Relaxed point defects in MnPd (P4/mmm)

Each is one defect in a periodic cell, named by the atoms that it adds and removes. Nearby atoms may have rearranged, and its site needn't be the most stable one. Unless it was free, the lattice is the bulk crystal's, which may come from another functional.

One Mn vacancy (Mn31Pd32, net moment 4.9 μB), relaxed in r2SCAN:
63
Lattice="-5.694 -5.694 7.2513 -5.694 5.694 7.2513 -22.7759 0 14.5026" pbc="T T T"
Mn -2.847 -2.847 3.626
Mn -5.694 0 3.626
Mn -2.847 2.847 3.626
Pd -7.112 -1.428 5.445
Pd -4.276 -1.428 5.445
Pd -7.112 1.428 5.445
Pd -4.276 1.428 5.445
Mn -8.523 -2.865 7.251
Mn -5.694 -2.923 7.251
Mn -11.388 0 7.251
Mn -8.533 0 7.251
Mn -5.694 0 7.251
Mn -8.523 2.865 7.251
Mn -5.694 2.923 7.251
Pd -9.962 -1.426 9.053
Pd -7.112 -1.428 9.057
Pd -9.962 1.426 9.053
Pd -7.112 1.428 9.057
Mn -14.235 -2.847 10.877
Mn -11.388 -2.847 10.871
Mn -17.082 0 10.877
Mn -14.235 0 10.871
Mn -11.388 0 10.869
Mn -8.541 0 10.871
Mn -14.235 2.847 10.877
Mn -11.388 2.847 10.871
Pd -15.656 -4.268 12.701
Pd -18.51 -1.418 12.697
Pd -15.653 -1.418 12.697
Pd -12.8 -1.412 12.677
Pd -9.976 -1.412 12.677
Pd -18.51 1.418 12.697
Pd -15.653 1.418 12.697
Pd -12.8 1.412 12.677
Pd -9.976 1.412 12.677
Pd -15.656 4.268 12.701
Mn -19.947 -2.829 14.503
Mn -17.082 -2.839 14.503
Mn -20.004 0 14.503
Mn -17.082 0 14.503
Mn -14.159 0 14.503
Mn -19.947 2.829 14.503
Mn -17.082 2.839 14.503
Pd -18.508 -4.268 16.304
Pd -24.188 -1.412 16.328
Pd -21.364 -1.412 16.328
Pd -18.51 -1.418 16.309
Pd -15.653 -1.418 16.309
Pd -24.188 1.412 16.328
Pd -21.364 1.412 16.328
Pd -18.51 1.418 16.309
Pd -15.653 1.418 16.309
Pd -18.508 4.268 16.304
Mn -22.776 -2.847 18.134
Mn -25.623 0 18.134
Mn -22.776 0 18.136
Mn -19.929 0 18.134
Mn -22.776 2.847 18.134
Pd -24.202 -1.426 19.953
Pd -24.202 1.426 19.953
Mn -25.63 0 21.754
Pd -27.051 -1.428 23.56
Pd -27.051 1.428 23.56

One Pd vacancy (Mn32Pd31), relaxed in r2SCAN:
63
Lattice="-5.694 -5.694 7.2513 -5.694 5.694 7.2513 -22.7759 0 14.5026" pbc="T T T"
Mn -2.851 -2.851 3.632
Mn -5.691 -0.006 3.63
Mn -2.85 -0.006 3.63
Pd -7.117 -1.423 5.438
Pd -4.27 1.423 5.438
Mn -8.545 0.004 7.245
Mn -5.7 0.003 7.247
Mn -5.7 2.844 7.247
Pd -9.964 -4.27 9.064
Pd -7.121 -4.271 9.064
Pd -9.964 -1.42 9.064
Pd -12.808 1.423 9.064
Pd -9.964 1.423 9.064
Pd -7.121 1.423 9.064
Pd -9.964 4.267 9.064
Mn -11.385 -2.841 10.881
Mn -8.544 -2.841 10.881
Mn -14.229 0.003 10.881
Mn -11.384 0.004 10.884
Mn -8.545 0.004 10.884
Mn -14.229 2.844 10.881
Mn -11.384 2.843 10.884
Pd -12.821 -4.271 12.671
Pd -18.505 -1.423 12.69
Pd -15.658 -1.433 12.671
Pd -12.811 -1.423 12.69
Pd -18.515 1.423 12.709
Pd -15.658 1.423 12.69
Pd -12.802 1.424 12.709
Mn -17.078 -2.851 14.496
Mn -14.239 -2.851 14.496
Mn -22.761 0.014 14.544
Mn -19.944 0.015 14.545
Mn -17.079 -0.006 14.498
Mn -14.238 -0.006 14.498
Mn -19.943 2.833 14.544
Mn -17.079 2.853 14.498
Mn -14.238 2.853 14.498
Pd -21.352 -4.27 16.315
Pd -24.195 -1.419 16.315
Pd -21.353 -1.427 16.315
Pd -18.51 -1.419 16.315
Pd -18.502 1.424 16.315
Pd -18.51 4.266 16.315
Mn -22.782 -5.691 18.132
Mn -22.782 -2.85 18.132
Mn -22.761 0.014 18.086
Mn -19.944 0.015 18.086
Mn -22.761 2.832 18.086
Mn -19.943 2.833 18.086
Pd -24.199 -1.423 19.941
Pd -21.352 -1.414 19.922
Pd -24.19 1.424 19.922
Pd -21.352 1.423 19.903
Pd -27.046 -4.27 19.979
Pd -27.046 -1.433 19.96
Pd -27.046 4.28 19.96
Mn -25.617 0.003 21.75
Mn -22.772 0.004 21.747
Mn -25.617 2.844 21.75
Mn -28.455 -2.862 21.797
Pd -29.889 -1.428 23.567
Pd -27.046 -1.42 23.567
